Relaxed point defects in Ca2CuZn2As3 (P63/mmc)

Each is one defect in a periodic cell, named by the atoms that it adds and removes. Nearby atoms may have rearranged, and its site needn't be the most stable one. Unless it was free, the lattice is the bulk crystal's, which may come from another functional.

As in place of one Cu atom (As43Ca28Cu13Zn28, charge +1, atomic moments summing to 0.6 μB), relaxed in r2SCAN:
112
Lattice="8.3068 7.1939 0 10.3835 -3.597 0 2.0767 3.597 -21.8726" pbc="T T T"
Zn 10.384 1.185 -21.009
Zn 4.174 4.799 -21.011
Zn 8.325 4.791 -20.994
Zn 12.464 4.803 -21.007
Zn 16.63 4.795 -20.995
Zn 10.392 8.389 -21.002
Zn 14.55 8.386 -21.003
As 12.459 2.396 -20.288
As 8.32 2.39 -20.228
As 6.234 5.998 -20.225
As 10.385 5.992 -20.22
As 14.529 5.983 -20.228
As 18.697 5.996 -20.217
As 12.462 9.604 -20.235
Ca 12.461 0.046 -18.457
Ca 6.269 3.587 -18.491
Ca 10.422 3.574 -18.46
Ca 12.446 7.242 -18.48
Ca 16.572 7.166 -18.472
Ca 14.493 3.566 -18.446
Ca 8.301 7.201 -18.442
As 10.195 1.116 -16.407
As 6.226 1.169 -16.405
Cu 4.169 2.382 -16.405
Cu 8.249 2.423 -16.406
As 12.455 2.36 -16.407
As 4.36 4.703 -16.405
As 8.31 4.786 -16.407
As 16.62 4.802 -16.406
As 12.44 5.011 -16.405
Cu 6.276 6.034 -16.407
Cu 10.335 6.021 -16.407
Cu 14.557 5.992 -16.404
Cu 18.689 5.968 -16.405
As 10.404 8.401 -16.407
Ca 12.461 0.047 -14.358
Ca 10.42 3.575 -14.352
Ca 14.494 3.568 -14.369
Ca 8.301 7.203 -14.372
Ca 8.265 -0.023 -14.337
Ca 6.274 3.588 -14.32
Ca 12.444 7.243 -14.332
As 4.156 2.415 -12.58
As 8.324 2.392 -12.577
As 6.235 6.005 -12.588
As 10.382 5.995 -12.592
As 14.525 5.985 -12.586
As 18.696 5.998 -12.595
As 12.466 2.399 -12.53
Zn 6.241 1.192 -11.81
Zn 10.402 1.185 -11.804
Zn 14.565 1.208 -11.804
Zn 8.321 4.799 -11.813
Zn 12.46 4.804 -11.805
Zn 16.624 4.803 -11.815
Zn 10.393 8.396 -11.816
Zn 10.378 -1.197 -9.98
Zn 4.14 2.412 -9.981
Zn 8.301 2.403 -9.977
Zn 12.449 2.396 -9.969
Zn 6.223 5.996 -9.981
Zn 10.366 6 -9.982
Zn 14.524 5.996 -9.981
As 2.077 1.201 -9.243
As 6.228 1.201 -9.246
As 10.379 1.195 -9.229
As 14.541 1.202 -9.228
As 8.306 4.798 -9.24
As 12.456 4.801 -9.232
As 16.614 4.797 -9.244
Ca 8.309 -0.003 -7.433
Ca 12.466 0 -7.432
Ca 6.237 3.596 -7.432
Ca 10.389 3.596 -7.434
Ca 14.543 3.599 -7.435
Ca 8.311 7.196 -7.433
Ca 12.465 7.196 -7.434
As 10.383 -1.198 -5.469
Cu 2.086 1.196 -5.469
Cu 6.242 1.195 -5.468
Cu 10.392 1.196 -5.47
Cu 14.548 1.197 -5.471
As 4.154 2.399 -5.469
As 8.306 2.399 -5.47
As 12.46 2.399 -5.471
As 16.614 2.4 -5.469
Cu 8.317 4.792 -5.469
Cu 12.47 4.792 -5.474
Cu 16.623 4.793 -5.467
As 10.383 5.996 -5.47
As 14.536 5.996 -5.471
Ca 4.159 -0.002 -3.505
Ca 8.309 -0.001 -3.506
Ca 12.465 -0.001 -3.507
Ca 6.233 3.595 -3.503
Ca 10.387 3.598 -3.508
Ca 14.537 3.593 -3.509
Ca 8.311 7.193 -3.505
As 8.296 -2.405 -1.713
As 2.076 1.196 -1.711
As 6.228 1.197 -1.693
As 10.378 1.201 -1.712
As 14.534 1.198 -1.696
As 8.302 4.793 -1.697
As 12.457 4.792 -1.695
Zn 6.22 -1.202 -0.957
Zn 10.362 -1.199 -0.975
Zn 4.139 2.4 -0.959
Zn 8.3 2.396 -0.956
Zn 12.442 2.392 -0.96
Zn 16.599 2.399 -0.956
Zn 10.37 5.994 -0.963

Ca in place of one As atom (As41Ca29Cu14Zn28, charge +1), loosely relaxed in r2SCAN:
112
Lattice="8.3068 7.1939 0 10.3835 -3.597 0 2.0767 3.597 -21.8726" pbc="T T T"
Zn 12.522 7.076 -21.597
Zn 10.761 1.376 -21.007
Zn 8.334 4.783 -20.931
Zn 16.753 4.807 -20.93
Zn 14.738 8.439 -20.87
Zn 10.324 8.46 -20.888
Ca 12.526 4.067 -20.783
Zn 4.012 4.943 -20.774
As 8.459 2.41 -20.173
As 6.321 6.008 -20.193
As 10.427 5.996 -20.205
As 14.658 5.966 -20.182
As 18.748 6.145 -20.221
As 12.5 9.579 -20.228
Ca 12.521 0.026 -18.398
Ca 6.253 3.622 -18.387
Ca 16.676 7.219 -18.366
Ca 8.352 7.25 -18.387
Ca 12.507 7.204 -18.35
Ca 10.234 3.622 -18.214
Ca 14.778 3.578 -18.242
Cu 12.485 2.409 -16.469
As 12.5 4.778 -16.503
As 6.259 1.196 -16.393
As 10.426 1.211 -16.401
Cu 4.178 2.411 -16.394
As 4.188 4.795 -16.39
As 16.68 4.813 -16.361
Cu 10.404 6.01 -16.364
Cu 14.566 6 -16.374
Cu 18.735 6.021 -16.382
As 10.424 8.4 -16.41
Cu 8.304 2.399 -16.327
As 8.323 4.806 -16.35
Cu 6.264 6.001 -16.321
Ca 8.327 -0.008 -14.386
Ca 12.483 0.005 -14.398
Ca 6.234 3.583 -14.378
Ca 10.41 3.585 -14.381
Ca 14.545 3.586 -14.386
Ca 8.336 7.202 -14.38
Ca 12.479 7.203 -14.405
As 4.16 2.382 -12.599
As 8.324 2.383 -12.602
As 12.478 2.387 -12.593
As 6.243 5.981 -12.604
As 10.406 5.98 -12.61
As 14.547 5.979 -12.613
As 18.712 5.986 -12.597
Zn 6.246 1.18 -11.851
Zn 8.332 4.782 -11.851
Zn 16.638 4.78 -11.854
Zn 10.408 1.18 -11.83
Zn 14.559 1.178 -11.834
Zn 12.483 4.782 -11.832
Zn 10.403 8.372 -11.837
Zn 10.349 -1.251 -9.994
Zn 4.119 2.339 -9.997
Zn 8.274 2.34 -10.001
Zn 12.429 2.345 -9.992
Zn 6.192 5.94 -10.002
Zn 10.355 5.937 -9.999
Zn 14.498 5.939 -9.999
As 2.049 1.136 -9.256
As 6.207 1.136 -9.265
As 10.361 1.142 -9.25
As 14.51 1.135 -9.251
As 8.283 4.737 -9.266
As 16.585 4.738 -9.269
As 12.436 4.735 -9.25
Ca 8.281 -0.08 -7.452
Ca 12.433 -0.076 -7.452
Ca 6.209 3.524 -7.46
Ca 10.356 3.524 -7.453
Ca 14.522 3.529 -7.455
Ca 8.273 7.127 -7.452
Ca 12.438 7.125 -7.456
As 10.349 -1.283 -5.482
Cu 2.054 1.109 -5.473
Cu 6.2 1.114 -5.485
Cu 10.355 1.108 -5.48
Cu 14.513 1.106 -5.491
As 4.116 2.314 -5.469
As 8.268 2.32 -5.476
As 12.416 2.316 -5.477
As 16.58 2.31 -5.487
Cu 8.285 4.709 -5.48
Cu 12.43 4.712 -5.486
Cu 16.584 4.704 -5.453
As 10.347 5.914 -5.453
As 14.488 5.918 -5.486
Ca 4.103 -0.085 -3.482
Ca 8.238 -0.08 -3.547
Ca 12.44 -0.101 -3.515
Ca 6.198 3.503 -3.501
Ca 10.342 3.516 -3.508
Ca 14.45 3.467 -3.548
Ca 8.273 7.098 -3.519
As 16.456 4.679 -1.841
As 6.157 1.097 -1.664
As 10.339 1.068 -1.716
As 14.534 1.093 -1.675
As 1.984 1.17 -1.578
As 8.259 4.704 -1.634
As 12.404 4.689 -1.603
Zn 10.178 -1.437 -1.071
Zn 6.22 -1.278 -0.881
Zn 12.475 2.218 -0.944
Zn 4.101 2.318 -0.862
Zn 8.23 2.26 -0.946
Zn 16.549 2.373 -0.926
Zn 10.311 5.992 -0.942

Ca in place of one As atom (As41Ca29Cu14Zn28, charge +3), relaxed in r2SCAN:
112
Lattice="8.3068 7.1939 0 10.3835 -3.597 0 2.0767 3.597 -21.8726" pbc="T T T"
Ca 14.484 3.541 -21.776
Zn 4.663 4.35 -21.074
Zn 8.313 4.724 -20.989
Zn 12.264 5.182 -21.012
Zn 14.534 8.344 -20.986
Zn 10.336 8.416 -20.993
Zn 10.464 1.331 -20.882
Zn 16.818 4.951 -20.906
As 8.291 2.357 -20.183
As 14.512 5.944 -20.18
As 6.249 6.036 -20.178
As 10.26 6.045 -20.126
As 18.764 6.123 -20.138
As 12.453 9.451 -20.124
Ca 12.485 -0.051 -18.266
Ca 6.245 3.58 -18.275
Ca 10.324 3.617 -18.3
Ca 8.307 7.235 -18.252
Ca 16.612 7.218 -18.282
Ca 14.62 3.645 -18.154
Ca 12.455 7.157 -18.248
As 6.232 1.198 -16.356
As 10.394 1.21 -16.413
Cu 12.448 2.402 -16.403
As 4.151 4.798 -16.411
As 8.308 4.796 -16.373
As 12.454 4.781 -16.405
As 10.388 8.394 -16.357
Cu 4.15 2.403 -16.326
Cu 8.296 2.403 -16.323
As 16.627 4.809 -16.346
Cu 6.227 5.996 -16.303
Cu 10.37 6.001 -16.322
Cu 14.521 6.006 -16.295
Cu 18.687 6.016 -16.314
Ca 10.377 3.592 -14.351
Ca 8.297 0.008 -14.342
Ca 12.454 0.009 -14.35
Ca 6.225 3.59 -14.343
Ca 14.517 3.589 -14.333
Ca 8.306 7.193 -14.338
Ca 12.446 7.201 -14.34
As 4.148 2.397 -12.587
As 8.304 2.399 -12.585
As 12.45 2.392 -12.584
As 6.224 5.992 -12.591
As 10.381 5.987 -12.586
As 14.528 5.989 -12.595
As 18.688 5.995 -12.594
Zn 6.237 1.189 -11.839
Zn 10.382 1.189 -11.828
Zn 14.539 1.196 -11.828
Zn 8.312 4.793 -11.83
Zn 12.465 4.785 -11.829
Zn 16.619 4.796 -11.842
Zn 10.384 8.388 -11.835
Zn 10.343 -1.218 -9.999
Zn 4.109 2.382 -9.996
Zn 8.264 2.38 -9.992
Zn 12.424 2.376 -9.994
Zn 6.188 5.975 -9.997
Zn 10.347 5.98 -9.994
Zn 14.495 5.973 -9.998
As 2.044 1.181 -9.254
As 6.195 1.176 -9.259
As 10.354 1.178 -9.251
As 8.276 4.777 -9.255
As 12.429 4.772 -9.251
As 16.582 4.774 -9.263
As 14.506 1.178 -9.248
Ca 8.276 -0.028 -7.496
Ca 12.433 -0.024 -7.495
Ca 6.206 3.572 -7.492
Ca 10.355 3.574 -7.491
Ca 14.514 3.574 -7.493
Ca 8.276 7.17 -7.492
Ca 12.435 7.17 -7.494
As 10.353 -1.226 -5.48
Cu 2.054 1.168 -5.524
Cu 6.211 1.168 -5.528
Cu 10.357 1.169 -5.527
Cu 14.51 1.17 -5.527
As 4.118 2.375 -5.462
As 8.274 2.372 -5.482
As 12.418 2.375 -5.465
As 16.576 2.37 -5.49
Cu 8.283 4.769 -5.529
Cu 12.431 4.765 -5.531
Cu 16.59 4.763 -5.528
As 10.344 5.977 -5.473
As 14.498 5.971 -5.499
Ca 8.288 -0.057 -3.591
Ca 4.128 -0.026 -3.597
Ca 12.417 -0.029 -3.619
Ca 6.21 3.576 -3.585
Ca 10.319 3.591 -3.585
Ca 14.492 3.576 -3.598
Ca 8.249 7.174 -3.561
As 8.196 -2.452 -1.756
As 6.27 1.11 -1.713
As 8.223 4.78 -1.695
As 12.399 4.847 -1.715
As 10.319 1.136 -1.612
As 1.962 1.181 -1.561
As 14.502 1.175 -1.628
Zn 4.294 2.291 -1.1
Zn 12.388 2.547 -1.105
Zn 6.195 -1.273 -0.887
Zn 8.203 2.436 -0.93
Zn 16.584 2.444 -0.886
Zn 10.278 5.892 -0.942
Zn 9.995 -1.298 -0.602

Ca in place of one As atom (As41Ca29Cu14Zn28, charge -1), loosely relaxed in r2SCAN:
112
Lattice="8.3068 7.1939 0 10.3835 -3.597 0 2.0767 3.597 -21.8726" pbc="T T T"
Zn 12.414 7.098 -21.699
Zn 14.084 1.378 -21.046
Zn 8.121 4.801 -20.894
Zn 16.655 4.819 -20.901
Ca 12.414 4.149 -20.826
Zn 10.226 8.453 -20.825
Zn 14.583 8.486 -20.806
Zn 10.866 1.559 -20.497
As 6.019 5.984 -20.261
As 12.373 9.674 -20.277
As 8.324 2.426 -20.17
As 10.225 5.983 -20.208
As 14.572 5.977 -20.17
As 18.656 6.147 -20.189
Ca 12.407 7.221 -18.458
Ca 12.428 0.026 -18.395
Ca 6.163 3.619 -18.444
Ca 8.228 7.238 -18.444
Ca 16.583 7.239 -18.414
Ca 10.179 3.614 -18.276
Ca 14.656 3.632 -18.267
Cu 12.403 2.413 -16.478
As 12.423 4.797 -16.473
As 6.182 1.203 -16.401
Cu 4.103 2.412 -16.412
Cu 8.235 2.405 -16.354
As 4.112 4.803 -16.406
As 8.25 4.809 -16.351
As 16.595 4.809 -16.36
Cu 6.186 6.003 -16.357
Cu 10.327 6.014 -16.403
Cu 14.489 6.014 -16.399
Cu 18.65 6.013 -16.414
As 10.348 8.398 -16.421
As 10.34 1.204 -16.342
Ca 8.275 -0.006 -14.413
Ca 12.42 0.004 -14.43
Ca 6.186 3.587 -14.412
Ca 10.357 3.588 -14.418
Ca 14.488 3.594 -14.416
Ca 8.284 7.199 -14.414
Ca 12.423 7.195 -14.44
As 4.133 2.383 -12.608
As 8.287 2.386 -12.602
As 12.441 2.381 -12.602
As 6.208 5.983 -12.613
As 10.371 5.974 -12.61
As 14.51 5.978 -12.612
As 18.674 5.978 -12.598
Zn 6.224 1.176 -11.85
Zn 8.297 4.781 -11.852
Zn 16.603 4.776 -11.851
Zn 10.375 1.178 -11.842
Zn 14.532 1.183 -11.842
Zn 12.459 4.769 -11.834
Zn 10.379 8.37 -11.85
Zn 10.397 -1.262 -9.998
Zn 4.161 2.334 -10
Zn 8.314 2.341 -10.002
Zn 12.466 2.334 -9.996
Zn 6.238 5.932 -10.008
Zn 10.395 5.933 -10.004
Zn 14.542 5.931 -9.995
As 2.099 1.13 -9.263
As 6.251 1.13 -9.259
As 10.405 1.133 -9.255
As 14.557 1.13 -9.256
As 8.328 4.734 -9.26
As 16.635 4.728 -9.262
As 12.479 4.727 -9.249
Ca 8.354 -0.081 -7.431
Ca 12.495 -0.097 -7.418
Ca 6.27 3.516 -7.434
Ca 10.416 3.511 -7.424
Ca 14.58 3.513 -7.435
Ca 8.359 7.121 -7.42
Ca 12.48 7.125 -7.424
As 10.424 -1.288 -5.507
Cu 6.29 1.105 -5.471
Cu 14.598 1.106 -5.465
As 4.208 2.314 -5.506
As 8.347 2.31 -5.457
As 12.507 2.316 -5.467
As 16.654 2.307 -5.472
Cu 8.357 4.693 -5.451
Cu 12.517 4.693 -5.472
Cu 16.668 4.699 -5.459
As 10.424 5.886 -5.486
As 14.582 5.9 -5.499
Cu 2.141 1.092 -5.357
Cu 10.437 1.109 -5.445
Ca 4.285 -0.169 -3.509
Ca 8.336 -0.121 -3.473
Ca 12.544 -0.067 -3.52
Ca 8.311 7.077 -3.494
Ca 6.266 3.494 -3.44
Ca 10.432 3.521 -3.424
Ca 14.603 3.505 -3.433
As 2.208 1.06 -1.981
As 10.425 1.011 -1.77
As 6.211 1.089 -1.654
As 8.384 -2.44 -1.621
As 14.589 1.111 -1.64
As 8.298 4.707 -1.6
As 12.543 4.683 -1.579
Zn 10.562 -1.485 -1.065
Zn 10.43 5.992 -0.997
Zn 8.283 2.211 -0.944
Zn 12.478 2.226 -0.925
Zn 4.103 2.283 -0.938
Zn 16.598 2.403 -0.862
Zn 6.346 -1.293 -0.813

Ca in place of one As atom (As41Ca29Cu14Zn28, charge -3), loosely relaxed in r2SCAN:
112
Lattice="8.3068 7.1939 0 10.3835 -3.597 0 2.0767 3.597 -21.8726" pbc="T T T"
Zn 16.656 7.224 -21.682
Zn 8.245 4.884 -20.885
Zn 10.444 8.304 -20.856
Ca 10.963 1.466 -20.843
Zn 16.594 4.71 -20.822
Zn 14.468 8.397 -20.796
Zn 13.893 1.523 -20.581
Zn 12.35 4.005 -20.553
As 10.427 5.918 -20.267
As 14.412 5.856 -20.294
As 18.744 5.922 -20.19
As 6.068 5.963 -20.231
As 12.441 9.609 -20.229
As 8.307 2.48 -20.137
Ca 6.17 3.599 -18.46
Ca 8.309 7.124 -18.493
Ca 12.445 7.169 -18.476
Ca 16.582 7.166 -18.485
Ca 14.481 3.571 -18.386
Ca 12.548 -0.095 -18.301
Ca 10.335 3.719 -18.309
Cu 12.444 2.399 -16.547
As 6.241 1.19 -16.418
As 10.379 1.187 -16.402
Cu 4.165 2.385 -16.38
Cu 8.292 2.405 -16.432
As 8.307 4.806 -16.364
As 16.615 4.788 -16.421
Cu 6.221 5.995 -16.425
Cu 10.383 6.012 -16.368
Cu 14.526 5.999 -16.42
Cu 18.677 5.984 -16.431
As 10.393 8.382 -16.365
As 4.17 4.784 -16.324
As 12.469 4.807 -16.321
Ca 8.319 0.002 -14.468
Ca 10.417 3.58 -14.452
Ca 14.529 3.591 -14.454
Ca 12.465 0.033 -14.449
Ca 6.249 3.605 -14.438
Ca 8.308 7.203 -14.444
Ca 12.482 7.197 -14.422
As 4.185 2.412 -12.605
As 8.335 2.408 -12.614
As 12.491 2.408 -12.595
As 6.256 6.006 -12.605
As 10.408 5.999 -12.6
As 14.573 6.005 -12.6
As 18.715 5.999 -12.611
Zn 10.422 1.203 -11.868
Zn 10.427 8.405 -11.858
Zn 6.273 1.212 -11.85
Zn 14.583 1.209 -11.844
Zn 8.34 4.806 -11.848
Zn 12.506 4.807 -11.846
Zn 16.655 4.8 -11.842
Zn 10.427 -1.162 -10.007
Zn 4.2 2.434 -10.004
Zn 8.348 2.443 -10.012
Zn 12.501 2.437 -10
Zn 6.275 6.034 -10.001
Zn 10.421 6.04 -10.001
Zn 14.58 6.037 -9.996
As 2.132 1.245 -9.263
As 6.292 1.238 -9.254
As 10.436 1.237 -9.273
As 14.59 1.235 -9.256
As 8.362 4.835 -9.253
As 12.512 4.836 -9.252
As 16.67 4.838 -9.249
Ca 12.502 0.049 -7.395
Ca 4.209 0.055 -7.419
Ca 8.406 0.057 -7.401
Ca 6.296 3.643 -7.43
Ca 10.451 3.61 -7.407
Ca 14.613 3.637 -7.42
Ca 8.386 7.252 -7.411
As 10.451 -1.149 -5.531
Cu 6.31 1.247 -5.466
Cu 14.63 1.245 -5.452
As 16.683 2.445 -5.473
As 4.236 2.455 -5.517
As 8.363 2.46 -5.507
As 12.548 2.456 -5.506
Cu 8.384 4.842 -5.463
Cu 12.552 4.84 -5.467
As 10.462 6.039 -5.519
As 14.605 6.043 -5.486
Cu 2.17 1.24 -5.38
Cu 16.696 4.833 -5.443
Cu 10.464 1.263 -5.262
Ca 8.341 0.032 -3.494
Ca 12.587 0.04 -3.498
Ca 10.472 3.738 -3.462
Ca 8.402 7.222 -3.476
Ca 4.275 0.034 -3.438
Ca 6.315 3.646 -3.409
Ca 14.596 3.635 -3.408
As 10.436 1.268 -2.018
As 2.173 1.261 -1.878
As 8.473 -2.326 -1.776
As 14.593 1.237 -1.632
As 6.318 1.262 -1.636
As 8.408 4.836 -1.643
As 12.514 4.856 -1.592
Zn 12.347 2.346 -0.957
Zn 6.361 -1.132 -0.919
Zn 10.7 -0.955 -0.874
Zn 4.133 2.38 -0.905
Zn 8.496 2.369 -0.916
Zn 16.726 2.438 -0.95
Zn 10.419 6.174 -0.875

Ca in place of one As atom (As41Ca29Cu14Zn28, charge +2, atomic moments summing to 0.5 μB), relaxed in r2SCAN:
112
Lattice="8.3068 7.1939 0 10.3835 -3.597 0 2.0767 3.597 -21.8726" pbc="T T T"
Ca 14.524 3.581 -21.812
Zn 10.296 1.221 -21.009
Zn 8.327 4.762 -20.986
Zn 14.533 8.34 -20.989
Zn 10.396 8.386 -20.992
Zn 12.058 4.573 -20.931
Zn 16.823 4.946 -20.828
Zn 4.101 4.587 -20.728
As 8.285 2.367 -20.192
As 14.494 5.93 -20.219
As 6.294 6.029 -20.22
As 10.3 6.011 -20.152
As 18.816 6.115 -20.139
As 12.476 9.443 -20.132
Ca 12.527 -0.064 -18.275
Ca 6.231 3.579 -18.319
Ca 10.317 3.6 -18.305
Ca 14.591 3.565 -18.264
Ca 12.457 7.127 -18.311
Ca 8.311 7.19 -18.297
Ca 16.607 7.192 -18.328
As 6.237 1.171 -16.375
As 10.397 1.183 -16.423
Cu 12.452 2.375 -16.403
As 4.161 4.773 -16.385
As 8.308 4.772 -16.378
As 12.462 4.752 -16.421
As 16.622 4.778 -16.384
Cu 14.524 5.974 -16.354
Cu 18.687 5.986 -16.356
As 10.393 8.364 -16.365
Cu 4.157 2.375 -16.341
Cu 8.298 2.378 -16.348
Cu 6.226 5.977 -16.342
Cu 10.378 5.972 -16.341
Ca 8.3 -0.019 -14.379
Ca 12.455 -0.018 -14.374
Ca 6.231 3.573 -14.369
Ca 10.381 3.572 -14.375
Ca 14.53 3.576 -14.369
Ca 8.306 7.179 -14.373
Ca 12.459 7.177 -14.373
As 4.15 2.38 -12.598
As 8.31 2.381 -12.596
As 12.462 2.379 -12.595
As 6.232 5.976 -12.6
As 10.386 5.976 -12.599
As 14.537 5.973 -12.6
As 18.691 5.981 -12.601
Zn 6.239 1.179 -11.849
Zn 10.394 1.178 -11.837
Zn 14.549 1.181 -11.839
Zn 8.32 4.782 -11.842
Zn 12.468 4.775 -11.838
Zn 16.629 4.775 -11.846
Zn 10.386 8.374 -11.845
Zn 10.346 -1.206 -10.001
Zn 4.116 2.393 -10.004
Zn 8.268 2.391 -10.001
Zn 12.433 2.388 -10.001
Zn 6.195 5.986 -10.004
Zn 10.348 5.991 -10
Zn 14.502 5.984 -10.003
As 2.049 1.193 -9.258
As 6.201 1.189 -9.263
As 10.36 1.193 -9.256
As 14.515 1.19 -9.252
As 8.281 4.788 -9.259
As 12.435 4.786 -9.256
As 16.587 4.785 -9.261
Ca 8.282 -0.008 -7.479
Ca 12.44 -0.004 -7.481
Ca 6.212 3.589 -7.475
Ca 10.362 3.592 -7.476
Ca 14.519 3.593 -7.475
Ca 8.281 7.187 -7.476
Ca 12.444 7.186 -7.478
As 10.358 -1.205 -5.49
Cu 2.063 1.193 -5.509
Cu 6.217 1.192 -5.501
Cu 10.366 1.194 -5.511
Cu 14.52 1.193 -5.505
As 4.127 2.4 -5.464
As 8.277 2.4 -5.49
As 12.429 2.401 -5.474
As 16.584 2.398 -5.467
Cu 8.288 4.795 -5.507
Cu 12.441 4.794 -5.503
Cu 16.595 4.786 -5.498
As 10.352 6.002 -5.474
As 14.508 5.995 -5.478
Ca 4.12 0.022 -3.553
Ca 8.312 -0.013 -3.571
Ca 12.424 -0.011 -3.587
Ca 10.332 3.62 -3.562
Ca 14.487 3.588 -3.555
Ca 6.213 3.606 -3.536
Ca 8.287 7.208 -3.522
As 8.222 -2.413 -1.7
As 6.298 1.158 -1.725
As 10.348 1.214 -1.704
As 8.271 4.811 -1.687
As 12.396 4.889 -1.721
As 14.516 1.203 -1.615
As 1.944 1.216 -1.517
Zn 4.292 2.247 -1.001
Zn 12.357 2.601 -1.013
Zn 6.163 -1.208 -0.929
Zn 16.602 2.406 -0.908
Zn 8.29 2.454 -0.907
Zn 10.313 5.997 -0.874
Zn 10.001 -1.183 -0.581

Ca in place of one As atom (As41Ca29Cu14Zn28, charge -2, atomic moments summing to 0.4 μB), loosely relaxed in r2SCAN:
112
Lattice="8.3068 7.1939 0 10.3835 -3.597 0 2.0767 3.597 -21.8726" pbc="T T T"
Zn 16.681 7.227 -21.679
Zn 8.253 4.864 -20.884
Zn 10.488 8.281 -20.863
Ca 10.984 1.472 -20.814
Zn 12.363 4.194 -20.839
Zn 16.627 4.708 -20.839
Zn 14.481 8.39 -20.806
Zn 13.977 1.471 -20.584
As 10.449 5.884 -20.257
As 14.432 5.851 -20.304
As 18.786 5.898 -20.199
As 6.106 5.969 -20.199
As 12.465 9.571 -20.195
As 8.313 2.465 -20.127
Ca 8.32 7.125 -18.466
Ca 16.603 7.152 -18.47
Ca 6.188 3.592 -18.436
Ca 14.466 3.551 -18.41
Ca 12.463 7.159 -18.447
Ca 12.562 -0.115 -18.29
Ca 10.338 3.704 -18.303
Cu 12.446 2.387 -16.501
As 6.247 1.179 -16.415
As 10.386 1.179 -16.417
Cu 4.17 2.378 -16.366
Cu 8.297 2.397 -16.424
As 8.308 4.798 -16.367
As 12.473 4.79 -16.354
As 16.618 4.782 -16.428
Cu 6.22 5.992 -16.427
Cu 10.385 6 -16.363
Cu 14.532 5.987 -16.421
Cu 18.682 5.978 -16.421
As 10.397 8.371 -16.36
As 4.17 4.78 -16.337
Ca 8.319 -0.003 -14.459
Ca 12.466 0.018 -14.438
Ca 6.25 3.602 -14.432
Ca 10.407 3.579 -14.439
Ca 14.54 3.589 -14.447
Ca 8.305 7.198 -14.435
Ca 12.484 7.191 -14.42
As 4.181 2.409 -12.609
As 8.334 2.404 -12.613
As 12.488 2.406 -12.598
As 6.252 6.003 -12.601
As 10.407 5.996 -12.602
As 14.569 6.001 -12.604
As 18.713 5.998 -12.611
Zn 6.268 1.208 -11.853
Zn 10.422 1.202 -11.86
Zn 10.424 8.402 -11.858
Zn 14.575 1.206 -11.842
Zn 8.338 4.803 -11.845
Zn 12.504 4.803 -11.842
Zn 16.651 4.8 -11.843
Zn 10.426 -1.164 -10.007
Zn 4.196 2.432 -10.006
Zn 8.347 2.441 -10.009
Zn 12.499 2.435 -9.999
Zn 6.274 6.031 -10
Zn 10.423 6.035 -10.001
Zn 14.578 6.036 -9.997
As 2.129 1.241 -9.261
As 6.287 1.238 -9.257
As 10.434 1.235 -9.269
As 14.587 1.233 -9.253
As 8.361 4.833 -9.252
As 12.513 4.833 -9.249
As 16.666 4.836 -9.25
Ca 4.215 0.052 -7.426
Ca 8.393 0.055 -7.409
Ca 12.504 0.055 -7.405
Ca 6.291 3.643 -7.428
Ca 10.448 3.614 -7.411
Ca 14.609 3.638 -7.419
Ca 8.373 7.248 -7.42
As 10.446 -1.146 -5.516
Cu 6.301 1.249 -5.464
As 16.679 2.447 -5.464
As 4.225 2.454 -5.487
As 8.356 2.463 -5.503
As 12.541 2.461 -5.491
Cu 8.381 4.847 -5.466
Cu 12.545 4.847 -5.466
As 14.596 6.048 -5.474
As 10.455 6.051 -5.501
Cu 2.158 1.247 -5.433
Cu 14.621 1.246 -5.444
Cu 16.69 4.836 -5.445
Cu 10.46 1.263 -5.309
Ca 8.327 0.048 -3.511
Ca 12.571 0.032 -3.49
Ca 10.469 3.754 -3.483
Ca 8.406 7.234 -3.472
Ca 4.23 0.062 -3.425
Ca 14.597 3.65 -3.421
Ca 6.311 3.652 -3.419
As 10.42 1.317 -2.013
As 8.469 -2.304 -1.764
As 2.124 1.279 -1.728
As 14.598 1.246 -1.64
As 6.293 1.266 -1.632
As 8.406 4.836 -1.638
As 12.515 4.872 -1.587
Zn 10.588 -0.923 -0.979
Zn 12.371 2.369 -0.979
Zn 6.355 -1.121 -0.903
Zn 4.136 2.401 -0.875
Zn 8.445 2.387 -0.932
Zn 16.734 2.445 -0.948
Zn 10.41 6.145 -0.846
